Relaxed structures: Cd0.4375Mg0.5625S0.9375Se0.0625/MgS on Cd0.4375Mg0.5625S0.9375Se0.0625(110)

Each layer is strained to the substrate's lattice, and an alloy is one quasirandom cell.

Bulk Cd0.4375Mg0.5625S0.9375Se0.0625, strained in its (110) plane (7 Cd, 9 Mg, 15 S and 1 Se atoms), relaxed in r2SCAN+rVV10:
32
Lattice="8.143 0 0 0 11.516 0 0 0 8.14" pbc="T T T"
Cd 0.039 0.039 1.013
Cd 4.048 0.05 1.009
S 6.04 4.271 1.013
S 2.09 4.39 1.017
Mg 4.1 5.767 1
Cd 8.102 5.777 1.008
Se 6.112 9.949 1.015
S 2.045 10.009 0.955
S 4.129 1.452 3.126
S 8.09 1.511 3.072
Cd 2.055 2.916 3.079
Mg 6.088 2.93 3.076
S 4.129 7.105 3.06
S 8.089 7.18 3.131
Cd 2.061 8.599 3.071
Mg 6.084 8.567 3.135
S 6.106 4.341 5.095
S 2.038 4.456 5.089
Mg 4.095 5.758 5.105
Mg 8.12 5.753 5.109
S 6.033 10.018 5.091
S 2.099 10.077 5.146
Mg 4.085 11.507 5.088
Cd 8.121 11.482 5.094
S 4.131 1.46 7.041
Mg 6.086 8.549 7.039
S 8.086 1.522 7.104
Cd 2.055 2.915 7.097
Mg 6.086 2.928 7.101
S 0.005 7.23 7.053
S 4.069 7.16 7.113
Mg 2.059 8.586 7.097

Bulk MgS, strained in its (110) plane (MgS), relaxed in r2SCAN+rVV10:
{"group": "Imm2", "cell": {"a": 3.928, "b": 4.072, "c": 5.758}, "sites": [["Mg", "2a", 0, 0, 0.2527], ["S", "2b", 0, 0.5, 0.4973]]}

A superlattice of the two layers (14 Cd, 50 Mg, 62 S and 2 Se atoms), relaxed in r2SCAN:
128
Lattice="8.143 0 0 0 11.516 0 0 0 31.9901" pbc="T T T"
Cd 0.036 0.059 1.012
Cd 4.045 0.066 1.035
S 2.096 4.334 0.953
S 6.038 4.26 1.05
Mg 4.089 5.754 1.02
Cd 8.116 5.751 1.016
S 2.041 10.018 0.998
Se 6.111 9.959 1.044
S 8.091 1.511 3.089
Cd 2.059 2.921 3.07
Mg 6.091 2.92 3.107
S 4.13 7.091 3.078
S 8.092 7.157 3.143
Cd 2.06 8.585 3.101
S 4.131 1.449 3.166
Mg 6.09 8.545 3.152
S 6.106 4.331 5.125
S 2.04 4.449 5.095
Mg 4.097 5.749 5.121
Mg 8.121 5.738 5.123
S 6.031 9.999 5.109
Mg 4.085 11.492 5.119
Cd 8.117 11.474 5.111
S 2.097 10.069 5.176
S 4.135 1.45 7.069
S 8.087 1.515 7.127
Cd 2.059 2.913 7.115
Mg 6.091 2.915 7.13
S 0.005 7.219 7.069
S 4.066 7.157 7.131
Mg 6.089 8.541 7.065
Mg 2.053 8.584 7.126
S 2.043 10.003 9.121
Cd 0.032 0.03 9.181
Cd 4.053 0.039 9.181
S 6.034 4.267 9.174
S 2.095 4.389 9.181
Mg 4.101 5.773 9.165
Cd 8.101 5.77 9.174
Se 6.112 9.927 9.192
S 8.09 1.512 11.239
Mg 6.089 2.922 11.231
S 4.13 7.094 11.228
Cd 2.059 8.586 11.233
S 4.13 1.448 11.299
Cd 2.057 2.923 11.254
S 8.092 7.159 11.31
Mg 6.09 8.543 11.317
S 6.106 4.324 13.255
S 2.038 4.439 13.292
Mg 8.117 5.746 13.297
Mg 4.099 5.752 13.271
S 6.032 10.002 13.267
S 2.095 10.075 13.3
Mg 4.087 11.498 13.258
Cd 8.113 11.479 13.259
Mg 6.095 2.887 15.248
S 4.139 1.402 15.25
S 8.076 1.45 15.325
Cd 2.051 2.864 15.289
S 4.074 7.204 15.256
S 8.137 7.218 15.265
Mg 2.039 8.604 15.26
Mg 6.1 8.606 15.274
S 6.104 4.35 17.223
Mg 4.082 5.766 17.246
Mg 8.13 5.763 17.245
S 2.036 10.088 17.223
S 6.107 10.08 17.236
Mg 4.078 11.481 17.234
S 2.037 4.404 17.325
Mg 8.137 11.478 17.258
S 0 1.46 19.206
S 4.071 1.459 19.187
Mg 2.036 2.862 19.225
Mg 6.107 2.866 19.187
S 4.075 7.232 19.211
S 8.14 7.231 19.208
Mg 2.036 8.63 19.199
Mg 6.107 8.631 19.21
S 2.036 4.344 21.181
S 6.107 4.34 21.156
Mg 0 5.745 21.164
Mg 4.072 5.746 21.168
S 2.036 10.104 21.165
S 6.107 10.108 21.168
Mg 0 11.508 21.171
Mg 4.071 11.509 21.16
S 0 1.467 23.132
S 4.072 1.466 23.124
Mg 2.036 2.868 23.137
Mg 6.107 2.871 23.127
S 0 7.223 23.124
S 4.072 7.222 23.132
Mg 2.036 8.627 23.129
Mg 6.107 8.626 23.125
S 2.036 4.346 25.095
S 6.107 4.343 25.096
Mg 0 5.748 25.086
Mg 4.072 5.75 25.098
S 2.036 10.102 25.094
S 6.107 10.104 25.084
Mg 0 11.504 25.091
Mg 4.072 11.506 25.086
Mg 2.035 2.861 27.048
S 8.142 7.23 27.042
Mg 6.107 8.632 27.045
S 4.072 1.462 27.051
S 8.142 1.46 27.054
Mg 6.107 2.867 27.062
S 4.072 7.228 27.062
Mg 2.036 8.632 27.062
S 2.036 4.352 28.992
S 6.106 4.351 29.024
Mg 0.003 5.739 28.992
Mg 4.068 5.744 29.019
S 2.038 10.101 29.036
S 6.104 10.105 29.009
Mg 0.001 11.505 29.022
Mg 4.069 11.506 29.018
S 0.005 1.535 30.929
S 4.065 1.518 30.935
S 0.01 7.23 30.926
Mg 6.095 8.564 30.913
Mg 2.04 2.907 30.964
Mg 6.101 2.898 31.003
S 4.063 7.179 31.005
Mg 2.05 8.611 30.991
